Relaxed structures: Fm-3m MgO(100) on P-43n Ag3PO4(100)

8 cells of MgO(100) on 2 of Ag3PO4(100), with [010] along [011]; the film is strained by +1.1% and +1.1% in the plane and −0.4% along its normal. The learned potential PET-MAD placed the film on the substrate, for up to three pairs of terminations. DFT then relaxed up to 6 Å on each side of the interface, with the rest of the substrate held and the rest of the film rigid, and the same atoms of each slab alone.

The strained slab of Fm-3m MgO(100) alone (72 Mg and 72 O atoms), relaxed in r2SCAN+rVV10:
144
Lattice="5.9819 5.9819 0 -5.9819 5.9819 0 0 0 30.24" pbc="T T F"
O -1.824 1.946 6.747
O 1.167 1.946 6.747
O -4.815 4.937 6.747
O -1.824 4.937 6.747
O 1.167 4.937 6.747
O 4.158 4.937 6.747
O -1.824 7.928 6.747
O 1.167 7.928 6.747
Mg -0.328 0.451 6.789
Mg -3.319 3.442 6.789
Mg -0.328 3.442 6.789
Mg 2.663 3.442 6.789
Mg -3.319 6.433 6.789
Mg -0.328 6.433 6.789
Mg 2.663 6.433 6.789
Mg -0.328 9.424 6.789
O -0.328 0.451 8.862
Mg -1.824 1.946 8.855
Mg 1.167 1.946 8.855
O -3.319 3.442 8.862
O -0.328 3.442 8.862
O 2.663 3.442 8.862
Mg -4.815 4.937 8.855
Mg -1.824 4.937 8.855
Mg 1.167 4.937 8.855
Mg 4.158 4.937 8.855
O -3.319 6.433 8.862
O -0.328 6.433 8.862
O 2.663 6.433 8.862
Mg -1.824 7.928 8.855
Mg 1.167 7.928 8.855
O -0.328 9.424 8.862
Mg -0.328 0.451 10.948
O -1.824 1.946 10.947
O 1.167 1.946 10.947
Mg -3.319 3.442 10.948
Mg -0.328 3.442 10.948
Mg 2.663 3.442 10.948
O -4.814 4.937 10.947
O -1.824 4.937 10.947
O 1.167 4.937 10.947
O 4.158 4.937 10.947
Mg -3.319 6.433 10.948
Mg -0.328 6.433 10.948
Mg 2.663 6.433 10.948
O -1.824 7.928 10.947
O 1.167 7.928 10.947
Mg -0.328 9.424 10.948
O -0.328 0.451 13.035
Mg -1.823 1.946 13.035
Mg 1.168 1.946 13.035
O -3.319 3.442 13.035
O -0.328 3.442 13.035
O 2.663 3.442 13.035
Mg -4.814 4.937 13.035
Mg -1.823 4.937 13.035
Mg 1.168 4.937 13.035
Mg 4.159 4.937 13.035
O -3.319 6.433 13.035
O -0.328 6.433 13.035
O 2.663 6.433 13.035
Mg -1.823 7.928 13.035
Mg 1.167 7.928 13.035
O -0.328 9.424 13.035
Mg -0.328 0.451 15.12
O -1.823 1.946 15.12
O 1.168 1.946 15.12
Mg -3.319 3.442 15.12
Mg -0.328 3.442 15.12
Mg 2.663 3.442 15.12
O -4.814 4.937 15.12
O -1.823 4.937 15.12
O 1.168 4.937 15.12
O 4.159 4.937 15.12
Mg -3.319 6.433 15.12
Mg -0.328 6.433 15.12
Mg 2.663 6.433 15.12
O -1.823 7.928 15.12
O 1.167 7.928 15.12
Mg -0.328 9.424 15.12
O -0.328 0.451 17.205
Mg -1.823 1.946 17.205
Mg 1.168 1.946 17.205
O -3.319 3.442 17.205
O -0.328 3.442 17.205
O 2.663 3.442 17.205
Mg -4.814 4.937 17.205
Mg -1.823 4.937 17.205
Mg 1.168 4.937 17.205
Mg 4.159 4.937 17.205
O -3.319 6.433 17.205
O -0.328 6.433 17.205
O 2.663 6.433 17.205
Mg -1.823 7.928 17.205
Mg 1.167 7.928 17.205
O -0.328 9.424 17.205
Mg -0.33 0.45 19.293
O -1.825 1.946 19.276
O 1.166 1.946 19.276
Mg -3.321 3.441 19.293
Mg -0.33 3.441 19.293
Mg 2.661 3.441 19.293
O -4.816 4.937 19.276
O -1.825 4.937 19.276
O 1.166 4.937 19.276
O 4.157 4.937 19.276
Mg -3.321 6.432 19.293
Mg -0.33 6.432 19.293
Mg 2.661 6.432 19.293
O -1.825 7.928 19.276
O 1.166 7.928 19.276
Mg -0.33 9.423 19.293
O -0.331 0.45 21.358
Mg -1.826 1.946 21.377
Mg 1.165 1.946 21.377
O -3.322 3.441 21.358
O -0.331 3.441 21.358
O 2.66 3.441 21.358
Mg -4.817 4.937 21.377
Mg -1.826 4.937 21.377
Mg 1.165 4.937 21.377
Mg 4.156 4.937 21.377
O -3.322 6.432 21.358
O -0.331 6.432 21.358
O 2.66 6.432 21.358
Mg -1.826 7.928 21.377
Mg 1.165 7.928 21.377
O -0.331 9.423 21.358
Mg -0.33 0.451 23.453
O -1.825 1.946 23.472
O 1.166 1.946 23.472
Mg -3.321 3.441 23.453
Mg -0.33 3.442 23.453
Mg 2.661 3.442 23.453
O -4.816 4.937 23.472
O -1.825 4.937 23.472
O 1.166 4.937 23.472
O 4.157 4.937 23.472
Mg -3.321 6.433 23.453
Mg -0.33 6.433 23.453
Mg 2.661 6.433 23.453
O -1.825 7.928 23.472
O 1.166 7.928 23.472
Mg -0.33 9.423 23.453
